Relaxed structures from a DFT study of Si2H6 adsorbed on AlN(0001), with NH2 on three in four of the top Al atoms and NH3 on the rest

They can include metastable forms and reference structures, such as a clean host or a free molecule. Learned potentials proposed many of the starting structures, and made any amorphous part.

A slab (Al48H42N60Si2), relaxed in r2SCAN+rVV10 with the first 57 atoms held:
152
Lattice="10.7517 0 0 -5.3759 9.3113 0 0 0 33" pbc="T T F"
H 1.787 0.009 5
H -0.886 1.552 5
H 1.786 3.095 5
H 7.163 3.113 5
H 4.49 4.656 5
H 1.787 6.216 5
H 7.163 6.199 5
H -0.885 7.759 5
H 1.787 9.303 5
N 7.169 0.002 6.022
N 4.48 1.552 6.023
N 9.854 1.552 6.022
N 1.793 3.106 6.022
N 7.169 3.103 6.022
N -0.896 4.656 6.023
N 4.478 4.656 6.022
N -3.583 6.209 6.023
N 1.793 6.206 6.022
N -0.897 7.76 6.023
N 4.48 7.759 6.023
N -3.583 9.31 6.023
Al 3.621 0.063 6.587
Al 0.896 1.552 6.617
Al 6.199 1.552 6.587
Al 3.62 3.041 6.587
Al -1.755 3.167 6.587
Al 0.823 4.656 6.587
Al 6.272 4.656 6.617
Al -1.755 6.144 6.587
Al 3.62 6.271 6.587
Al 0.896 7.76 6.617
Al 6.199 7.759 6.587
Al 3.621 9.248 6.587
N 3.584 0 8.482
N 8.96 0 8.482
N 0.896 1.552 8.482
N 6.272 1.552 8.482
N -1.792 3.104 8.482
N 3.584 3.104 8.482
N 0.896 4.656 8.482
N 6.272 4.656 8.482
N -1.792 6.207 8.482
N 3.584 6.207 8.482
N -4.48 7.759 8.482
N 0.896 7.759 8.482
Al 1.792 0 9.07
Al 7.168 0 9.07
Al -0.896 1.552 9.07
Al 4.48 1.552 9.07
Al 1.792 3.104 9.07
Al 7.168 3.104 9.07
Al -0.896 4.656 9.07
Al 4.48 4.656 9.07
Al -3.584 6.207 9.07
Al 1.792 6.207 9.07
Al -0.896 7.759 9.07
Al 4.48 7.759 9.07
N 1.791 0.007 10.946
N 7.163 6.203 10.946
N -0.889 7.757 10.946
N -0.892 1.549 10.951
N 4.481 1.554 10.958
N 1.787 3.103 10.95
N 7.169 3.109 10.951
N -0.894 4.655 10.958
N 4.484 4.652 10.951
N 1.795 6.213 10.951
N 4.479 7.759 10.957
N 1.788 9.31 10.952
Al 8.954 0.003 11.566
Al 0.896 1.554 11.582
Al 6.278 1.556 11.566
Al 3.576 3.107 11.567
Al 8.96 3.096 11.566
Al 0.904 4.661 11.566
Al 6.271 4.654 11.583
Al -1.798 6.212 11.553
Al 3.586 6.199 11.567
Al -4.473 7.762 11.553
Al 0.898 7.759 11.582
Al -1.792 9.304 11.554
N -1.783 3.095 13.449
N -1.803 6.213 13.428
N -4.469 7.768 13.427
N -1.788 9.298 13.43
N 0.897 1.555 13.461
N 6.275 1.565 13.451
N 3.565 3.1 13.452
N 0.903 4.675 13.45
N 6.271 4.655 13.462
N 3.598 6.194 13.452
N 0.898 7.759 13.46
N 3.574 9.308 13.45
Al 4.475 1.546 13.969
Al -0.898 4.664 13.963
Al 4.49 7.759 13.97
Al 1.801 0.005 14.062
Al 7.156 0.005 14.086
Al 9.859 1.539 14.089
Al 1.769 3.111 14.086
Al 7.179 3.113 14.09
Al 4.486 4.633 14.086
Al 1.811 6.225 14.084
Al 7.16 6.214 14.065
Al -0.895 7.748 14.064
N 1.874 0.102 15.922
N 7.004 0.056 15.928
N 9.887 1.386 15.932
N 4.421 1.483 15.9
N 1.58 3.169 15.928
N 7.295 3.22 15.934
N 4.533 4.447 15.929
N -0.945 4.745 15.891
N 7.04 6.237 15.925
N 1.943 6.369 15.925
N -0.859 7.653 15.936
N 4.582 7.755 15.901
H 1.028 0.576 16.238
H 5.209 0.906 16.22
H 3.519 1.042 16.179
H -1.845 4.354 16.201
H -0.881 5.744 16.173
H 5.417 7.194 16.176
H -0.033 8.177 16.229
H 4.693 8.729 16.21
H 4.514 2.437 16.262
H -0.172 4.192 16.267
H 7.068 5.272 16.25
H 3.712 7.363 16.271
H 7.166 0.919 16.424
H 9.052 1.103 16.423
H 7.952 2.638 16.432
H 1.775 4.042 16.399
H 3.673 4.205 16.401
H 2.582 5.756 16.412
H -2.933 6.675 16.403
H -1.63 8.158 16.361
H -3.531 8.524 16.405
H -0.357 2.08 16.466
H 1.887 2.403 16.513
H 6.44 3.323 16.465
H 5.05 5.101 16.502
H 1.12 6.502 16.498
H 1.968 8.58 16.465
H -2.069 5.835 18.612
H 0.344 5.809 18.578
H -2 9.249 18.592
H 0.409 9.222 18.665
Si -0.848 6.353 19.28
Si -0.823 8.698 19.311
H -0.828 5.826 20.671
H -0.859 9.194 20.712

A slab (Al48H42N60Si2), relaxed in r2SCAN+rVV10 with the first 57 atoms held:
152
Lattice="10.7517 0 0 -5.3759 9.3113 0 0 0 33" pbc="T T F"
H 1.787 0.009 5
H -0.886 1.552 5
H 1.786 3.095 5
H 7.163 3.113 5
H 4.49 4.656 5
H 1.787 6.216 5
H 7.163 6.199 5
H -0.885 7.759 5
H 1.787 9.303 5
N 7.169 0.002 6.022
N 4.48 1.552 6.023
N 9.854 1.552 6.022
N 1.793 3.106 6.022
N 7.169 3.103 6.022
N -0.896 4.656 6.023
N 4.478 4.656 6.022
N -3.583 6.209 6.023
N 1.793 6.206 6.022
N -0.897 7.76 6.023
N 4.48 7.759 6.023
N -3.583 9.31 6.023
Al 3.621 0.063 6.587
Al 0.896 1.552 6.617
Al 6.199 1.552 6.587
Al 3.62 3.041 6.587
Al -1.755 3.167 6.587
Al 0.823 4.656 6.587
Al 6.272 4.656 6.617
Al -1.755 6.144 6.587
Al 3.62 6.271 6.587
Al 0.896 7.76 6.617
Al 6.199 7.759 6.587
Al 3.621 9.248 6.587
N 3.584 0 8.482
N 8.96 0 8.482
N 0.896 1.552 8.482
N 6.272 1.552 8.482
N -1.792 3.104 8.482
N 3.584 3.104 8.482
N 0.896 4.656 8.482
N 6.272 4.656 8.482
N -1.792 6.207 8.482
N 3.584 6.207 8.482
N -4.48 7.759 8.482
N 0.896 7.759 8.482
Al 1.792 0 9.07
Al 7.168 0 9.07
Al -0.896 1.552 9.07
Al 4.48 1.552 9.07
Al 1.792 3.104 9.07
Al 7.168 3.104 9.07
Al -0.896 4.656 9.07
Al 4.48 4.656 9.07
Al -3.584 6.207 9.07
Al 1.792 6.207 9.07
Al -0.896 7.759 9.07
Al 4.48 7.759 9.07
N 1.79 0.007 10.946
N 7.162 6.203 10.945
N -0.889 7.756 10.945
N -0.893 1.548 10.951
N 4.48 1.554 10.958
N 1.787 3.103 10.951
N 7.169 3.108 10.952
N -0.894 4.654 10.958
N 4.483 4.652 10.951
N 1.794 6.212 10.951
N 4.478 7.759 10.958
N 1.788 9.309 10.951
Al 8.954 0.003 11.567
Al 0.895 1.554 11.582
Al 6.278 1.555 11.566
Al 3.576 3.107 11.566
Al 8.961 3.097 11.566
Al 0.903 4.661 11.567
Al 6.27 4.655 11.582
Al -1.798 6.211 11.553
Al 3.586 6.199 11.568
Al -4.474 7.762 11.553
Al 0.898 7.759 11.582
Al -1.793 9.304 11.552
N 6.275 1.563 13.45
N -1.782 3.095 13.45
N -1.805 6.211 13.428
N -4.47 7.768 13.427
N -1.789 9.298 13.426
N 0.895 1.554 13.461
N 3.564 3.099 13.452
N 0.902 4.675 13.453
N 6.27 4.655 13.46
N 3.598 6.192 13.453
N 0.898 7.758 13.46
N 3.572 9.308 13.452
Al 4.474 1.544 13.966
Al -0.899 4.664 13.97
Al 4.49 7.758 13.971
Al 1.801 0.004 14.061
Al 7.154 0.004 14.089
Al 9.858 1.538 14.09
Al 1.768 3.11 14.086
Al 7.18 3.113 14.084
Al 4.486 4.631 14.087
Al 1.81 6.225 14.086
Al 7.159 6.213 14.064
Al -0.897 7.748 14.061
N 1.878 0.106 15.92
N 7 0.055 15.935
N 9.89 1.385 15.934
N 4.422 1.464 15.898
N 1.581 3.166 15.928
N 7.298 3.223 15.925
N 4.532 4.438 15.93
N -0.942 4.748 15.901
N 7.035 6.232 15.925
N 1.952 6.363 15.928
N -0.85 7.633 15.921
N 4.584 7.754 15.902
H 1.029 0.57 16.239
H 5.212 0.879 16.203
H 3.513 1.021 16.163
H -1.841 4.357 16.209
H 7.063 5.264 16.242
H -0.873 5.753 16.174
H 5.419 7.191 16.175
H -0.027 8.141 16.241
H 4.696 8.728 16.211
H 4.519 2.413 16.268
H -0.168 4.191 16.272
H 3.714 7.363 16.272
H 7.182 0.919 16.424
H 9.058 1.108 16.432
H 7.953 2.639 16.424
H 1.784 4.036 16.398
H 3.675 4.183 16.4
H 2.601 5.749 16.399
H -2.937 6.666 16.405
H -1.617 8.092 16.397
H -3.51 8.528 16.404
H -0.348 2.079 16.462
H 1.892 2.398 16.509
H 6.441 3.32 16.454
H 5.044 5.091 16.508
H 1.13 6.48 16.506
H 1.977 8.58 16.465
H 6.512 2.003 18.431
H -1.832 8.966 18.546
H 2.957 1.989 18.797
Si 3.699 0.853 19.406
Si 5.958 1.396 19.668
H 6.75 0.181 19.989
H 3.106 0.563 20.737
H 6.123 2.374 20.774

A slab (Al48H42N60Si2), relaxed in r2SCAN+rVV10 with the first 57 atoms held:
152
Lattice="10.7517 0 0 -5.3759 9.3113 0 0 0 33" pbc="T T F"
H 1.787 0.009 5
H -0.886 1.552 5
H 1.786 3.095 5
H 7.163 3.113 5
H 4.49 4.656 5
H 1.787 6.216 5
H 7.163 6.199 5
H -0.885 7.759 5
H 1.787 9.303 5
N 7.169 0.002 6.022
N 4.48 1.552 6.023
N 9.854 1.552 6.022
N 1.793 3.106 6.022
N 7.169 3.103 6.022
N -0.896 4.656 6.023
N 4.478 4.656 6.022
N -3.583 6.209 6.023
N 1.793 6.206 6.022
N -0.897 7.76 6.023
N 4.48 7.759 6.023
N -3.583 9.31 6.023
Al 3.621 0.063 6.587
Al 0.896 1.552 6.617
Al 6.199 1.552 6.587
Al 3.62 3.041 6.587
Al -1.755 3.167 6.587
Al 0.823 4.656 6.587
Al 6.272 4.656 6.617
Al -1.755 6.144 6.587
Al 3.62 6.271 6.587
Al 0.896 7.76 6.617
Al 6.199 7.759 6.587
Al 3.621 9.248 6.587
N 3.584 0 8.482
N 8.96 0 8.482
N 0.896 1.552 8.482
N 6.272 1.552 8.482
N -1.792 3.104 8.482
N 3.584 3.104 8.482
N 0.896 4.656 8.482
N 6.272 4.656 8.482
N -1.792 6.207 8.482
N 3.584 6.207 8.482
N -4.48 7.759 8.482
N 0.896 7.759 8.482
Al 1.792 0 9.07
Al 7.168 0 9.07
Al -0.896 1.552 9.07
Al 4.48 1.552 9.07
Al 1.792 3.104 9.07
Al 7.168 3.104 9.07
Al -0.896 4.656 9.07
Al 4.48 4.656 9.07
Al -3.584 6.207 9.07
Al 1.792 6.207 9.07
Al -0.896 7.759 9.07
Al 4.48 7.759 9.07
N 1.79 0.007 10.945
N 7.162 6.203 10.946
N -0.889 7.757 10.945
N -0.892 1.549 10.952
N 4.48 1.554 10.958
N 1.787 3.103 10.951
N 7.169 3.109 10.951
N -0.894 4.654 10.957
N 4.484 4.652 10.951
N 1.794 6.212 10.951
N 4.478 7.759 10.958
N 1.788 9.31 10.952
Al 8.954 0.003 11.568
Al 0.896 1.553 11.583
Al 6.278 1.556 11.565
Al 3.576 3.107 11.566
Al 8.96 3.097 11.567
Al 0.903 4.661 11.566
Al 6.271 4.654 11.583
Al -1.798 6.211 11.553
Al 3.586 6.199 11.567
Al -4.473 7.763 11.554
Al 0.897 7.759 11.581
Al -1.793 9.304 11.552
N 6.275 1.564 13.449
N -1.804 6.211 13.428
N -4.47 7.768 13.429
N -1.789 9.298 13.426
N 0.896 1.553 13.461
N -1.783 3.095 13.451
N 3.565 3.1 13.45
N 0.902 4.674 13.451
N 6.271 4.654 13.461
N 3.599 6.193 13.453
N 0.897 7.759 13.459
N 3.572 9.308 13.453
Al 4.474 1.545 13.965
Al -0.899 4.664 13.97
Al 4.49 7.758 13.972
Al 1.802 0.004 14.065
Al 7.153 0.005 14.084
Al 9.858 1.538 14.089
Al 1.769 3.111 14.085
Al 7.179 3.113 14.089
Al 4.486 4.631 14.087
Al 1.81 6.224 14.083
Al 7.16 6.213 14.063
Al -0.897 7.749 14.062
N 7.003 0.049 15.935
N 1.884 0.101 15.925
N 9.903 1.394 15.932
N 4.428 1.467 15.893
N 1.586 3.168 15.928
N 7.301 3.213 15.932
N 4.536 4.443 15.929
N -0.937 4.75 15.902
N 7.04 6.228 15.924
N 1.951 6.361 15.923
N -0.848 7.634 15.923
N 4.593 7.751 15.904
H 1.035 0.565 16.246
H 5.22 0.888 16.202
H 3.528 1.021 16.172
H -1.835 4.36 16.214
H 7.065 5.259 16.24
H -0.868 5.755 16.173
H 5.431 7.19 16.172
H -0.022 8.137 16.244
H 4.705 8.724 16.216
H 4.522 2.416 16.265
H -0.162 4.194 16.272
H 3.729 7.357 16.283
H 7.24 0.909 16.407
H -0.315 2.081 16.449
H 7.972 2.641 16.423
H 1.793 4.041 16.391
H 3.684 4.187 16.406
H 2.61 5.758 16.397
H -2.929 6.659 16.403
H -1.611 8.096 16.403
H -3.508 8.52 16.405
H 2.008 8.561 16.427
H 9.091 1.115 16.459
H 1.906 2.402 16.507
H 6.45 3.298 16.471
H 5.059 5.088 16.506
H 1.135 6.482 16.508
H 6.043 1.908 18.559
H 9.015 0.285 18.695
H 2.472 7.495 18.654
H -0.533 9.126 18.68
Si 5.905 0.635 19.314
Si 2.576 8.798 19.361
H 5.48 0.97 20.698
H 3.002 8.54 20.76

A slab (Al48H42N60Si2), relaxed in r2SCAN+rVV10 with the first 57 atoms held:
152
Lattice="10.7517 0 0 -5.3759 9.3113 0 0 0 33" pbc="T T F"
H 1.787 0.009 5
H -0.886 1.552 5
H 1.786 3.095 5
H 7.163 3.113 5
H 4.49 4.656 5
H 1.787 6.216 5
H 7.163 6.199 5
H -0.885 7.759 5
H 1.787 9.303 5
N 7.169 0.002 6.022
N 4.48 1.552 6.023
N 9.854 1.552 6.022
N 1.793 3.106 6.022
N 7.169 3.103 6.022
N -0.896 4.656 6.023
N 4.478 4.656 6.022
N -3.583 6.209 6.023
N 1.793 6.206 6.022
N -0.897 7.76 6.023
N 4.48 7.759 6.023
N -3.583 9.31 6.023
Al 3.621 0.063 6.587
Al 0.896 1.552 6.617
Al 6.199 1.552 6.587
Al 3.62 3.041 6.587
Al -1.755 3.167 6.587
Al 0.823 4.656 6.587
Al 6.272 4.656 6.617
Al -1.755 6.144 6.587
Al 3.62 6.271 6.587
Al 0.896 7.76 6.617
Al 6.199 7.759 6.587
Al 3.621 9.248 6.587
N 3.584 0 8.482
N 8.96 0 8.482
N 0.896 1.552 8.482
N 6.272 1.552 8.482
N -1.792 3.104 8.482
N 3.584 3.104 8.482
N 0.896 4.656 8.482
N 6.272 4.656 8.482
N -1.792 6.207 8.482
N 3.584 6.207 8.482
N -4.48 7.759 8.482
N 0.896 7.759 8.482
Al 1.792 0 9.07
Al 7.168 0 9.07
Al -0.896 1.552 9.07
Al 4.48 1.552 9.07
Al 1.792 3.104 9.07
Al 7.168 3.104 9.07
Al -0.896 4.656 9.07
Al 4.48 4.656 9.07
Al -3.584 6.207 9.07
Al 1.792 6.207 9.07
Al -0.896 7.759 9.07
Al 4.48 7.759 9.07
N 1.785 0.001 10.973
N 9.854 1.545 10.965
N 4.48 1.55 10.975
N 1.792 3.098 10.961
N 7.162 3.107 10.979
N -0.891 4.654 10.973
N 4.487 4.662 10.963
N -3.581 6.204 10.966
N 1.792 6.219 10.966
N -0.892 7.759 10.975
N 4.479 7.761 10.983
N 1.789 9.306 10.975
Al -1.787 3.096 11.539
Al 3.586 3.115 11.54
Al 0.912 4.659 11.541
Al -1.792 6.206 11.548
Al -1.799 9.309 11.545
Al 8.954 0.002 11.571
Al 6.273 1.545 11.552
Al 0.887 1.555 11.563
Al 6.269 4.667 11.567
Al 3.58 6.203 11.559
Al -4.476 7.751 11.559
Al 0.897 7.76 11.576
N 3.596 3.122 13.43
N 8.961 3.097 13.44
N 0.924 4.658 13.429
N 0.876 1.562 13.456
N 6.266 1.552 13.471
N 6.283 4.671 13.474
N -1.777 6.197 13.46
N 3.576 6.2 13.46
N 6.282 7.733 13.466
N 0.879 7.762 13.489
N -1.805 9.31 13.453
N 3.567 9.307 13.487
Al -0.867 4.635 13.947
Al 1.758 0.008 14.032
Al 4.461 1.565 13.959
Al 1.808 3.098 14.025
Al 7.167 3.109 13.954
Al 4.483 7.748 13.979
Al -0.914 7.755 14.002
Al 7.146 -0.001 14.106
Al 9.847 1.544 14.09
Al 4.491 4.668 14.075
Al -3.552 6.202 14.101
Al 1.788 6.21 14.068
N 1.753 0.075 15.895
N 9.708 1.577 15.95
N 4.348 1.656 15.916
N 1.734 3.133 15.892
N 7.337 3.19 15.906
N -0.572 4.536 15.857
N 4.527 4.657 15.93
N 1.813 6.323 15.932
N 4.418 7.703 15.938
N 6.909 0.019 15.962
H 0.304 3.901 15.99
N -3.326 6.163 15.985
N -1.189 7.897 15.977
H -1.807 8.73 15.982
H 8.218 2.659 16.113
H 7.494 4.183 16.146
H 0.983 0.654 16.218
H 3.447 1.26 16.229
H 4.348 2.653 16.192
H -0.199 5.424 16.185
H 3.499 7.281 16.187
H 2.476 3.665 16.335
H -3.82 8.499 16.345
H 5.096 1.161 16.407
H 1.712 2.258 16.398
H 1.226 6.972 16.436
H 5.124 7.105 16.366
H -0.302 8.243 16.374
H 4.508 8.624 16.365
H 7.054 0.874 16.489
H 9.116 0.951 16.478
H -1.277 4.248 16.524
H 3.858 5.174 16.485
H 1.892 5.511 16.532
H 6.579 5.911 16.494
H 1.985 8.626 16.533
H -0.435 2.045 16.609
H 6.625 2.863 16.565
H 5.298 4.464 16.557
Si -2.207 6.872 17.069
H -1.301 5.988 17.833
H -2.842 7.754 18.073
H 0.697 7.569 18.644
H 4.608 0.17 18.704
Si -0.032 8.501 19.552
H -0.975 7.739 20.41
H 0.953 9.221 20.384

A slab (Al48H42N60Si2), relaxed in r2SCAN+rVV10 with the first 57 atoms held:
152
Lattice="10.7517 0 0 -5.3759 9.3113 0 0 0 33" pbc="T T F"
H 1.787 0.009 5
H -0.886 1.552 5
H 1.786 3.095 5
H 7.163 3.113 5
H 4.49 4.656 5
H 1.787 6.216 5
H 7.163 6.199 5
H -0.885 7.759 5
H 1.787 9.303 5
N 7.169 0.002 6.022
N 4.48 1.552 6.023
N 9.854 1.552 6.022
N 1.793 3.106 6.022
N 7.169 3.103 6.022
N -0.896 4.656 6.023
N 4.478 4.656 6.022
N -3.583 6.209 6.023
N 1.793 6.206 6.022
N -0.897 7.76 6.023
N 4.48 7.759 6.023
N -3.583 9.31 6.023
Al 3.621 0.063 6.587
Al 0.896 1.552 6.617
Al 6.199 1.552 6.587
Al 3.62 3.041 6.587
Al -1.755 3.167 6.587
Al 0.823 4.656 6.587
Al 6.272 4.656 6.617
Al -1.755 6.144 6.587
Al 3.62 6.271 6.587
Al 0.896 7.76 6.617
Al 6.199 7.759 6.587
Al 3.621 9.248 6.587
N 3.584 0 8.482
N 8.96 0 8.482
N 0.896 1.552 8.482
N 6.272 1.552 8.482
N -1.792 3.104 8.482
N 3.584 3.104 8.482
N 0.896 4.656 8.482
N 6.272 4.656 8.482
N -1.792 6.207 8.482
N 3.584 6.207 8.482
N -4.48 7.759 8.482
N 0.896 7.759 8.482
Al 1.792 0 9.07
Al 7.168 0 9.07
Al -0.896 1.552 9.07
Al 4.48 1.552 9.07
Al 1.792 3.104 9.07
Al 7.168 3.104 9.07
Al -0.896 4.656 9.07
Al 4.48 4.656 9.07
Al -3.584 6.207 9.07
Al 1.792 6.207 9.07
Al -0.896 7.759 9.07
Al 4.48 7.759 9.07
N 1.785 0.002 10.975
N 9.854 1.545 10.966
N 4.48 1.551 10.977
N 1.792 3.098 10.963
N 7.163 3.107 10.981
N -0.891 4.654 10.975
N 4.487 4.662 10.964
N -3.581 6.204 10.968
N 1.792 6.219 10.967
N -0.892 7.759 10.977
N 4.479 7.761 10.985
N 1.789 9.306 10.977
Al -1.786 3.096 11.538
Al 3.586 3.115 11.54
Al 0.912 4.659 11.54
Al -1.792 6.206 11.546
Al -1.799 9.31 11.543
Al 8.954 0.002 11.569
Al 6.273 1.545 11.55
Al 0.887 1.556 11.562
Al 6.269 4.667 11.565
Al 3.58 6.203 11.557
Al -4.476 7.751 11.556
Al 0.897 7.76 11.575
N 3.597 3.122 13.431
N 8.962 3.096 13.44
N 0.924 4.659 13.429
N 0.876 1.563 13.456
N 6.265 1.552 13.471
N 6.282 4.67 13.472
N -1.778 6.197 13.459
N 3.577 6.201 13.459
N 6.282 7.735 13.463
N 0.879 7.762 13.489
N -1.804 9.309 13.452
N 3.566 9.307 13.486
Al 7.166 3.109 13.95
Al -0.868 4.636 13.944
Al 1.76 0.008 14.029
Al 4.461 1.565 13.956
Al 1.808 3.099 14.023
Al 4.484 7.748 13.973
Al -0.915 7.754 13.999
Al 7.145 -0.001 14.104
Al 9.847 1.544 14.087
Al 4.492 4.669 14.075
Al -3.554 6.202 14.096
Al 1.789 6.211 14.066
N 1.757 0.083 15.892
N 9.725 1.557 15.947
N 4.34 1.652 15.914
N 1.733 3.138 15.891
N 7.338 3.195 15.901
N -0.572 4.54 15.855
N 4.527 4.684 15.927
N 1.816 6.327 15.931
N 4.425 7.719 15.932
N 6.91 0.019 15.96
H 0.303 3.905 15.989
N -3.337 6.165 15.979
N -1.195 7.89 15.977
H -1.808 8.725 15.981
H 8.217 2.67 16.111
H 7.495 4.19 16.135
H 0.977 0.656 16.202
H 3.438 1.25 16.216
H 4.335 2.643 16.199
H -0.201 5.43 16.181
H 3.509 7.298 16.188
H 2.481 3.671 16.325
H -3.812 8.508 16.346
H 4.514 8.65 16.337
H 5.085 1.16 16.412
H 1.715 2.264 16.398
H 1.226 6.978 16.428
H 5.137 7.129 16.359
H -0.31 8.232 16.378
H 7.03 0.875 16.492
H 9.088 0.973 16.473
H -1.278 4.254 16.524
H 3.857 5.208 16.474
H 1.888 5.514 16.529
H 6.57 5.89 16.479
H 1.988 8.63 16.534
H -0.441 2.044 16.612
H 6.636 2.875 16.577
H 5.259 4.426 16.578
Si -2.22 6.866 17.068
H -1.316 5.981 17.834
H -2.851 7.753 18.07
H 0.757 7.545 18.642
H 4.644 0.125 18.709
Si 0.007 8.457 19.553
H -0.937 7.668 20.385
H 0.971 9.177 20.41
